Relaxed surfaces of Nb3Al2C (P4132)

Miller indices refer to the conventional cell with roughly a = 7.1 Å. A slab's termination, or an adsorbate's site, needn't be the most stable one. Unless it was free, the lattice is the bulk crystal's, which may come from another functional.

A (110) slab (16 Al, 8 C and 24 Nb atoms), relaxed in r2SCAN:
48
Lattice="7.0952 0 0 0 10.0341 0 0 0 24.0058" pbc="T T F"
Al 4.882 0.078 7.566
Nb 5.53 2.838 7.594
Nb 3.339 4.687 7.594
Al 3.987 7.448 7.566
Al 2.959 1.876 8.116
Al 5.91 5.65 8.116
C 0.887 8.78 8.563
Nb 0.286 0.847 8.749
Nb 1.488 6.679 8.749
Nb 0.887 3.763 9.04
Nb 6.122 8.294 9.393
Nb 2.747 9.266 9.393
C 6.184 2.545 9.531
C 2.685 4.981 9.531
Nb 4.435 3.763 10.028
Nb 5.04 0.83 10.366
Nb 3.829 6.696 10.366
Al 2.301 1.793 10.705
Al 6.568 5.733 10.705
C 4.435 8.78 10.745
Al 0.504 0.002 11.446
Al 1.27 7.523 11.446
Nb 6.787 2.9 11.609
Nb 2.082 4.626 11.609
Nb 5.63 7.917 12.397
Nb 3.239 9.643 12.397
Al 4.052 2.506 12.559
Al 4.817 5.02 12.559
Al 5.849 0.716 13.301
C 0.887 3.763 13.26
Al 3.02 6.81 13.301
Nb 1.492 1.679 13.639
Nb 0.281 5.847 13.639
Nb 0.887 8.78 13.978
C 6.232 7.562 14.475
C 2.637 9.998 14.475
Nb 6.295 3.277 14.613
Nb 2.574 4.249 14.613
Nb 4.435 8.78 14.965
Nb 3.834 1.662 15.257
Nb 5.035 5.864 15.257
C 4.435 3.763 15.443
Al 6.506 0.632 15.89
Al 2.363 6.893 15.89
Al 1.334 2.431 16.44
Al 0.439 5.095 16.44
Nb 6.887 7.855 16.411
Nb 1.982 9.704 16.411

A (110) slab with O added as an adsorbate (16 Al, 8 C, 24 Nb and 1 O atoms), relaxed in r2SCAN with the first 28 atoms held:
49
Lattice="7.0952 0 0 0 10.0341 0 0 0 24.0058" pbc="T T F"
Al 4.882 0.078 6.316
Nb 5.53 2.838 6.344
Nb 3.339 4.687 6.344
Al 3.987 7.448 6.316
Al 2.959 1.876 6.866
Al 5.91 5.65 6.866
C 0.887 8.78 7.313
Nb 0.286 0.847 7.499
Nb 1.488 6.679 7.499
Nb 0.887 3.763 7.79
Nb 6.122 8.294 8.143
Nb 2.747 9.266 8.143
C 6.184 2.545 8.281
C 2.685 4.981 8.281
Nb 4.435 3.763 8.778
Nb 5.04 0.83 9.116
Nb 3.829 6.696 9.116
Al 2.301 1.793 9.455
Al 6.568 5.733 9.455
C 4.435 8.78 9.495
Al 0.504 0.002 10.196
Al 1.27 7.523 10.196
Nb 6.787 2.9 10.359
Nb 2.082 4.626 10.359
Nb 5.63 7.917 11.147
Nb 3.239 9.643 11.147
Al 4.052 2.506 11.309
Al 4.817 5.02 11.309
Al 5.847 0.708 12.048
C 0.886 3.772 12.011
Al 3.024 6.804 12.047
Nb 1.489 1.688 12.397
Nb 0.286 5.858 12.393
Nb 0.883 8.788 12.728
C 6.212 7.54 13.236
C 2.63 10.002 13.228
Nb 6.272 3.269 13.321
Nb 2.568 4.262 13.376
Nb 4.432 8.787 13.701
Nb 3.839 1.663 13.995
Nb 5.051 5.832 14.112
C 4.437 3.76 14.219
Al 6.512 0.618 14.635
Al 2.355 6.921 14.599
Al 1.326 2.417 15.205
Al 0.472 5.01 15.175
Nb 6.881 7.853 15.16
Nb 2.005 9.735 15.18
O 6.209 6.005 15.876

A (110) slab with O added as an adsorbate (16 Al, 8 C, 24 Nb and 1 O atoms), relaxed in r2SCAN with the first 28 atoms held:
49
Lattice="7.0952 0 0 0 10.0341 0 0 0 24.0058" pbc="T T F"
Al 4.882 0.078 6.316
Nb 5.53 2.838 6.344
Nb 3.339 4.687 6.344
Al 3.987 7.448 6.316
Al 2.959 1.876 6.866
Al 5.91 5.65 6.866
C 0.887 8.78 7.313
Nb 0.286 0.847 7.499
Nb 1.488 6.679 7.499
Nb 0.887 3.763 7.79
Nb 6.122 8.294 8.143
Nb 2.747 9.266 8.143
C 6.184 2.545 8.281
C 2.685 4.981 8.281
Nb 4.435 3.763 8.778
Nb 5.04 0.83 9.116
Nb 3.829 6.696 9.116
Al 2.301 1.793 9.455
Al 6.568 5.733 9.455
C 4.435 8.78 9.495
Al 0.504 0.002 10.196
Al 1.27 7.523 10.196
Nb 6.787 2.9 10.359
Nb 2.082 4.626 10.359
Nb 5.63 7.917 11.147
Nb 3.239 9.643 11.147
Al 4.052 2.506 11.309
Al 4.817 5.02 11.309
Al 5.846 0.703 12.023
C 0.887 3.763 11.999
Al 3.023 6.822 12.023
Nb 1.504 1.678 12.377
Nb 0.27 5.848 12.377
Nb 0.887 8.78 12.835
C 6.213 7.54 13.25
C 2.657 10.02 13.249
Nb 6.294 3.284 13.336
Nb 2.575 4.242 13.336
Nb 4.435 8.78 13.736
Nb 3.876 1.668 13.996
Nb 4.993 5.858 13.996
C 4.434 3.763 14.188
Al 6.507 0.697 14.552
Al 2.361 6.828 14.551
Al 1.347 2.457 15.167
Al 0.426 5.068 15.167
Nb 6.923 7.787 15.255
Nb 1.944 9.772 15.254
O 0.887 8.779 16.559

A (110) slab (16 Al, 8 C and 24 Nb atoms), relaxed in HSE06+D4 with the first 28 atoms held:
48
Lattice="7.0952 0 0 0 10.0341 0 0 0 24.0058" pbc="T T F"
Al 4.882 0.078 6.316
Nb 5.53 2.838 6.344
Nb 3.339 4.687 6.344
Al 3.987 7.448 6.316
Al 2.959 1.876 6.866
Al 5.91 5.65 6.866
C 0.887 8.78 7.313
Nb 0.286 0.847 7.499
Nb 1.488 6.679 7.499
Nb 0.887 3.763 7.79
Nb 6.122 8.294 8.143
Nb 2.747 9.266 8.143
C 6.184 2.545 8.281
C 2.685 4.981 8.281
Nb 4.435 3.763 8.778
Nb 5.04 0.83 9.116
Nb 3.829 6.696 9.116
Al 2.301 1.793 9.455
Al 6.568 5.733 9.455
C 4.435 8.78 9.495
Al 0.504 0.002 10.196
Al 1.27 7.523 10.196
Nb 6.787 2.9 10.359
Nb 2.082 4.626 10.359
Nb 5.63 7.917 11.147
Nb 3.239 9.643 11.147
Al 4.052 2.506 11.309
Al 4.817 5.02 11.309
Al 5.848 0.718 12.028
C 0.887 3.763 11.982
Al 3.021 6.807 12.028
Nb 1.502 1.681 12.354
Nb 0.272 5.845 12.354
Nb 0.887 8.78 12.698
C 6.237 7.569 13.193
C 2.632 9.991 13.193
Nb 6.305 3.276 13.316
Nb 2.564 4.25 13.316
Nb 4.435 8.78 13.671
Nb 3.83 1.661 13.953
Nb 5.039 5.865 13.953
C 4.435 3.763 14.082
Al 6.504 0.638 14.598
Al 2.365 6.888 14.598
Al 1.357 2.424 15.129
Al 0.417 5.102 15.129
Nb 6.888 7.86 15.11
Nb 1.981 9.7 15.11

A (110) slab with O added as an adsorbate (16 Al, 8 C, 24 Nb and 1 O atoms), relaxed in HSE06+D4 with the first 28 atoms held:
49
Lattice="7.0952 0 0 0 10.0341 0 0 0 24.0058" pbc="T T F"
Al 4.882 0.078 6.316
Nb 5.53 2.838 6.344
Nb 3.339 4.687 6.344
Al 3.987 7.448 6.316
Al 2.959 1.876 6.866
Al 5.91 5.65 6.866
C 0.887 8.78 7.313
Nb 0.286 0.847 7.499
Nb 1.488 6.679 7.499
Nb 0.887 3.763 7.79
Nb 6.122 8.294 8.143
Nb 2.747 9.266 8.143
C 6.184 2.545 8.281
C 2.685 4.981 8.281
Nb 4.435 3.763 8.778
Nb 5.04 0.83 9.116
Nb 3.829 6.696 9.116
Al 2.301 1.793 9.455
Al 6.568 5.733 9.455
C 4.435 8.78 9.495
Al 0.504 0.002 10.196
Al 1.27 7.523 10.196
Nb 6.787 2.9 10.359
Nb 2.082 4.626 10.359
Nb 5.63 7.917 11.147
Nb 3.239 9.643 11.147
Al 4.052 2.506 11.309
Al 4.817 5.02 11.309
Al 5.846 0.705 12.001
C 0.887 3.763 11.973
Al 3.023 6.821 12.001
Nb 1.508 1.674 12.346
Nb 0.266 5.852 12.346
Nb 0.887 8.78 12.807
C 6.214 7.543 13.219
C 2.655 10.018 13.218
Nb 6.3 3.282 13.289
Nb 2.569 4.243 13.289
Nb 4.435 8.78 13.692
Nb 3.878 1.668 13.946
Nb 4.991 5.857 13.946
C 4.434 3.763 14.093
Al 6.497 0.705 14.519
Al 2.371 6.821 14.518
Al 1.366 2.45 15.105
Al 0.408 5.075 15.105
Nb 6.925 7.789 15.199
Nb 1.942 9.769 15.198
O 0.887 8.779 16.483

A (110) slab with O added as an adsorbate (16 Al, 8 C, 24 Nb and 1 O atoms), relaxed in HSE06+D4 with the first 28 atoms held:
49
Lattice="7.0952 0 0 0 10.0341 0 0 0 24.0058" pbc="T T F"
Al 4.882 0.078 6.316
Nb 5.53 2.838 6.344
Nb 3.339 4.687 6.344
Al 3.987 7.448 6.316
Al 2.959 1.876 6.866
Al 5.91 5.65 6.866
C 0.887 8.78 7.313
Nb 0.286 0.847 7.499
Nb 1.488 6.679 7.499
Nb 0.887 3.763 7.79
Nb 6.122 8.294 8.143
Nb 2.747 9.266 8.143
C 6.184 2.545 8.281
C 2.685 4.981 8.281
Nb 4.435 3.763 8.778
Nb 5.04 0.83 9.116
Nb 3.829 6.696 9.116
Al 2.301 1.793 9.455
Al 6.568 5.733 9.455
C 4.435 8.78 9.495
Al 0.504 0.002 10.196
Al 1.27 7.523 10.196
Nb 6.787 2.9 10.359
Nb 2.082 4.626 10.359
Nb 5.63 7.917 11.147
Nb 3.239 9.643 11.147
Al 4.052 2.506 11.309
Al 4.817 5.02 11.309
Al 5.849 0.709 12.027
C 0.885 3.771 11.981
Al 3.024 6.801 12.025
Nb 1.5 1.69 12.36
Nb 0.282 5.859 12.356
Nb 0.883 8.789 12.7
C 6.218 7.553 13.201
C 2.627 10.002 13.194
Nb 6.28 3.265 13.28
Nb 2.557 4.264 13.325
Nb 4.422 8.786 13.654
Nb 3.844 1.663 13.939
Nb 5.058 5.837 14.048
C 4.435 3.763 14.105
Al 6.504 0.614 14.605
Al 2.354 6.92 14.557
Al 1.348 2.408 15.139
Al 0.456 5.017 15.098
Nb 6.875 7.848 15.11
Nb 2.002 9.73 15.126
O 6.187 6.01 15.805
